Relaxed structures from a DFT study of SiI2 adsorbed on Cu(111)

They can include metastable forms and reference structures, such as a clean host or a free molecule. Learned potentials proposed many of the starting structures, and made any amorphous part.

A slab (Cu64I2Si), relaxed in rev-vdW-DF2 with the first 32 atoms held:
67
Lattice="10.2041 0 0 -5.102 8.837 0 0 0 22.5" pbc="T T F"
Cu 1.276 0.736 6
Cu 3.826 0.736 6
Cu 6.378 0.736 6
Cu 8.929 0.736 6
Cu 0 2.946 6
Cu 2.551 2.946 6
Cu 5.102 2.946 6
Cu 7.653 2.946 6
Cu -1.276 5.155 6
Cu 1.275 5.155 6
Cu 3.826 5.155 6
Cu 6.378 5.155 6
Cu -2.551 7.364 6
Cu 0 7.364 6
Cu 2.551 7.364 6
Cu 5.102 7.364 6
Cu 0 0 8.083
Cu 2.551 0 8.083
Cu 5.102 0 8.083
Cu 7.653 0 8.083
Cu -1.276 2.209 8.083
Cu 1.275 2.209 8.083
Cu 3.826 2.209 8.083
Cu 6.378 2.209 8.083
Cu -2.551 4.418 8.083
Cu 0 4.418 8.083
Cu 2.551 4.418 8.083
Cu 5.102 4.418 8.083
Cu -3.827 6.628 8.083
Cu -1.276 6.628 8.083
Cu 1.276 6.628 8.083
Cu 3.826 6.628 8.083
Cu -0.03 1.486 10.13
Cu 2.517 1.49 10.128
Cu -1.301 3.701 10.148
Cu 3.789 3.703 10.149
Cu 6.344 3.706 10.146
Cu -2.586 5.914 10.146
Cu 5.069 5.914 10.143
Cu 5.068 1.496 10.152
Cu 7.626 1.493 10.152
Cu 1.242 3.703 10.182
Cu -0.022 5.901 10.167
Cu 2.51 5.905 10.169
Cu -3.861 8.132 10.157
Cu -1.309 8.121 10.152
Cu 1.243 8.115 10.152
Cu 3.794 8.12 10.154
Cu 8.873 0.749 12.229
Cu 1.229 0.754 12.224
Cu 3.798 0.75 12.226
Cu 6.337 0.759 12.215
Cu -0.121 2.937 12.213
Cu 2.593 2.947 12.208
Cu 5.084 2.971 12.215
Cu 7.587 2.971 12.216
Cu -1.34 5.181 12.199
Cu 3.81 5.189 12.203
Cu 6.336 5.186 12.217
Cu -2.595 7.39 12.211
Cu -0.045 7.403 12.206
Cu 2.514 7.403 12.207
Cu 5.064 7.388 12.213
Cu 1.238 5.198 12.279
Si 1.248 2.402 14.009
I 1.208 4.909 14.966
I 1.316 1.003 16.067

A slab (Cu64I2Si), relaxed in rev-vdW-DF2 with the first 32 atoms held:
67
Lattice="10.2041 0 0 -5.102 8.837 0 0 0 22.5" pbc="T T F"
Cu 1.276 0.736 6
Cu 3.826 0.736 6
Cu 6.378 0.736 6
Cu 8.929 0.736 6
Cu 0 2.946 6
Cu 2.551 2.946 6
Cu 5.102 2.946 6
Cu 7.653 2.946 6
Cu -1.276 5.155 6
Cu 1.275 5.155 6
Cu 3.826 5.155 6
Cu 6.378 5.155 6
Cu -2.551 7.364 6
Cu 0 7.364 6
Cu 2.551 7.364 6
Cu 5.102 7.364 6
Cu 0 0 8.083
Cu 2.551 0 8.083
Cu 5.102 0 8.083
Cu 7.653 0 8.083
Cu -1.276 2.209 8.083
Cu 1.275 2.209 8.083
Cu 3.826 2.209 8.083
Cu 6.378 2.209 8.083
Cu -2.551 4.418 8.083
Cu 0 4.418 8.083
Cu 2.551 4.418 8.083
Cu 5.102 4.418 8.083
Cu -3.827 6.628 8.083
Cu -1.276 6.628 8.083
Cu 1.276 6.628 8.083
Cu 3.826 6.628 8.083
Cu -0.021 1.497 10.121
Cu 5.062 1.491 10.13
Cu 7.626 1.483 10.136
Cu 3.795 8.122 10.133
Cu 2.518 1.508 10.159
Cu -1.307 3.716 10.173
Cu 1.249 3.706 10.151
Cu 3.788 3.708 10.159
Cu 6.357 3.695 10.158
Cu -2.573 5.913 10.154
Cu -0.022 5.909 10.191
Cu 2.517 5.899 10.154
Cu 5.057 5.907 10.176
Cu -3.846 8.105 10.162
Cu -1.304 8.101 10.161
Cu 1.228 8.107 10.162
Cu 1.236 0.76 12.193
Cu 3.777 0.77 12.184
Cu 6.281 0.801 12.194
Cu 8.949 0.792 12.194
Cu 2.51 2.924 12.245
Cu -0.036 2.955 12.186
Cu 5.067 2.97 12.196
Cu -1.33 5.128 12.243
Cu 1.232 5.169 12.231
Cu 6.336 5.16 12.19
Cu -2.632 7.406 12.243
Cu 2.52 7.378 12.2
Cu 5.045 7.403 12.229
Cu 7.61 2.936 12.251
Cu 3.818 5.192 12.258
Cu -0.009 7.419 12.286
Si 7.611 0.118 13.922
I 2.532 4.358 14.479
I -1.394 6.593 14.463

A slab (Cu64I2Si), relaxed in rev-vdW-DF2 with the first 32 atoms held:
67
Lattice="10.2041 0 0 -5.102 8.837 0 0 0 22.5" pbc="T T F"
Cu 1.276 0.736 6
Cu 3.826 0.736 6
Cu 6.378 0.736 6
Cu 8.929 0.736 6
Cu 0 2.946 6
Cu 2.551 2.946 6
Cu 5.102 2.946 6
Cu 7.653 2.946 6
Cu -1.276 5.155 6
Cu 1.275 5.155 6
Cu 3.826 5.155 6
Cu 6.378 5.155 6
Cu -2.551 7.364 6
Cu 0 7.364 6
Cu 2.551 7.364 6
Cu 5.102 7.364 6
Cu 0 0 8.083
Cu 2.551 0 8.083
Cu 5.102 0 8.083
Cu 7.653 0 8.083
Cu -1.276 2.209 8.083
Cu 1.275 2.209 8.083
Cu 3.826 2.209 8.083
Cu 6.378 2.209 8.083
Cu -2.551 4.418 8.083
Cu 0 4.418 8.083
Cu 2.551 4.418 8.083
Cu 5.102 4.418 8.083
Cu -3.827 6.628 8.083
Cu -1.276 6.628 8.083
Cu 1.276 6.628 8.083
Cu 3.826 6.628 8.083
Cu 2.52 1.481 10.148
Cu 5.071 1.495 10.144
Cu 7.624 1.489 10.146
Cu 6.349 3.7 10.14
Cu 5.073 5.915 10.149
Cu -3.854 8.117 10.131
Cu -1.315 8.12 10.145
Cu 3.805 8.114 10.146
Cu -0.03 1.506 10.163
Cu -1.298 3.703 10.16
Cu 1.243 3.698 10.169
Cu 3.793 3.698 10.157
Cu -2.571 5.894 10.16
Cu -0.033 5.906 10.173
Cu 2.506 5.901 10.172
Cu 1.238 8.115 10.16
Cu 8.864 0.75 12.207
Cu 1.178 0.773 12.213
Cu 3.861 0.813 12.222
Cu 6.354 0.765 12.218
Cu 2.539 2.955 12.221
Cu 5.077 2.988 12.218
Cu 7.589 2.954 12.196
Cu 3.797 5.182 12.208
Cu 6.313 5.157 12.21
Cu -2.62 7.316 12.196
Cu -0.051 7.42 12.229
Cu 2.519 7.399 12.208
Cu 5.057 7.383 12.238
Cu -0.056 2.938 12.253
Cu -1.348 5.175 12.25
Cu 1.277 5.204 12.256
Si 2.537 0.004 13.869
I -0.014 4.451 14.467
I -2.592 8.8 16.326

A slab (Cu64I2Si), relaxed in rev-vdW-DF2 with the first 32 atoms held:
67
Lattice="10.2041 0 0 -5.102 8.837 0 0 0 22.5" pbc="T T F"
Cu 1.276 0.736 6
Cu 3.826 0.736 6
Cu 6.378 0.736 6
Cu 8.929 0.736 6
Cu 0 2.946 6
Cu 2.551 2.946 6
Cu 5.102 2.946 6
Cu 7.653 2.946 6
Cu -1.276 5.155 6
Cu 1.275 5.155 6
Cu 3.826 5.155 6
Cu 6.378 5.155 6
Cu -2.551 7.364 6
Cu 0 7.364 6
Cu 2.551 7.364 6
Cu 5.102 7.364 6
Cu 0 0 8.083
Cu 2.551 0 8.083
Cu 5.102 0 8.083
Cu 7.653 0 8.083
Cu -1.276 2.209 8.083
Cu 1.275 2.209 8.083
Cu 3.826 2.209 8.083
Cu 6.378 2.209 8.083
Cu -2.551 4.418 8.083
Cu 0 4.418 8.083
Cu 2.551 4.418 8.083
Cu 5.102 4.418 8.083
Cu -3.827 6.628 8.083
Cu -1.276 6.628 8.083
Cu 1.276 6.628 8.083
Cu 3.826 6.628 8.083
Cu 5.074 1.493 10.126
Cu 7.629 1.491 10.13
Cu 3.795 3.701 10.125
Cu 6.351 3.707 10.137
Cu 1.233 8.104 10.138
Cu -0.021 1.487 10.161
Cu 2.513 1.48 10.156
Cu -1.316 3.709 10.164
Cu 1.244 3.707 10.166
Cu -2.572 5.916 10.178
Cu -0.034 5.913 10.173
Cu 2.502 5.9 10.158
Cu 5.074 5.925 10.153
Cu -3.853 8.121 10.165
Cu -1.311 8.106 10.182
Cu 3.805 8.117 10.156
Cu 6.396 0.725 12.178
Cu 3.782 0.773 12.222
Cu 8.885 0.77 12.201
Cu -0.056 2.961 12.195
Cu 2.527 2.974 12.22
Cu 5.049 3.049 12.198
Cu 7.578 2.951 12.243
Cu -1.347 5.144 12.244
Cu 1.264 5.158 12.249
Cu 3.779 5.184 12.19
Cu 6.325 5.175 12.193
Cu -2.594 7.386 12.238
Cu 2.522 7.383 12.184
Cu 5.028 7.37 12.242
Cu 1.237 0.799 12.253
Cu -0.027 7.421 12.278
Si 5.192 1.562 13.923
I -0.054 5.819 14.471
I -3.947 8.108 14.476

A slab (Cu64I2Si), relaxed in rev-vdW-DF2 with the first 32 atoms held:
67
Lattice="10.2041 0 0 -5.102 8.837 0 0 0 22.5" pbc="T T F"
Cu 1.276 0.736 6
Cu 3.826 0.736 6
Cu 6.378 0.736 6
Cu 8.929 0.736 6
Cu 0 2.946 6
Cu 2.551 2.946 6
Cu 5.102 2.946 6
Cu 7.653 2.946 6
Cu -1.276 5.155 6
Cu 1.275 5.155 6
Cu 3.826 5.155 6
Cu 6.378 5.155 6
Cu -2.551 7.364 6
Cu 0 7.364 6
Cu 2.551 7.364 6
Cu 5.102 7.364 6
Cu 0 0 8.083
Cu 2.551 0 8.083
Cu 5.102 0 8.083
Cu 7.653 0 8.083
Cu -1.276 2.209 8.083
Cu 1.275 2.209 8.083
Cu 3.826 2.209 8.083
Cu 6.378 2.209 8.083
Cu -2.551 4.418 8.083
Cu 0 4.418 8.083
Cu 2.551 4.418 8.083
Cu 5.102 4.418 8.083
Cu -3.827 6.628 8.083
Cu -1.276 6.628 8.083
Cu 1.276 6.628 8.083
Cu 3.826 6.628 8.083
Cu 2.521 1.49 10.139
Cu 1.248 3.695 10.137
Cu 3.801 3.679 10.143
Cu -0.03 5.91 10.143
Cu 2.509 5.926 10.143
Cu 5.067 5.899 10.147
Cu -3.848 8.129 10.127
Cu -1.302 8.12 10.145
Cu -0.048 1.477 10.173
Cu 5.09 1.494 10.18
Cu 7.619 1.49 10.177
Cu -1.317 3.695 10.159
Cu 6.342 3.706 10.165
Cu -2.598 5.904 10.16
Cu 1.259 8.119 10.16
Cu 3.793 8.117 10.162
Cu 1.251 0.773 12.21
Cu 3.768 0.76 12.204
Cu 6.304 0.752 12.236
Cu 2.485 2.947 12.212
Cu -0.034 2.97 12.205
Cu 7.63 2.984 12.219
Cu 3.704 5.122 12.174
Cu -1.306 5.191 12.194
Cu 1.203 5.154 12.205
Cu -2.571 7.413 12.221
Cu -0.057 7.372 12.193
Cu 5.135 7.426 12.19
Cu 8.917 0.769 12.261
Cu 5.03 2.963 12.252
Cu 6.336 5.231 12.262
Cu 2.513 7.326 12.26
Si 4.646 6.096 14.032
I 2.48 8.802 14.499
I 6.377 3.782 14.58
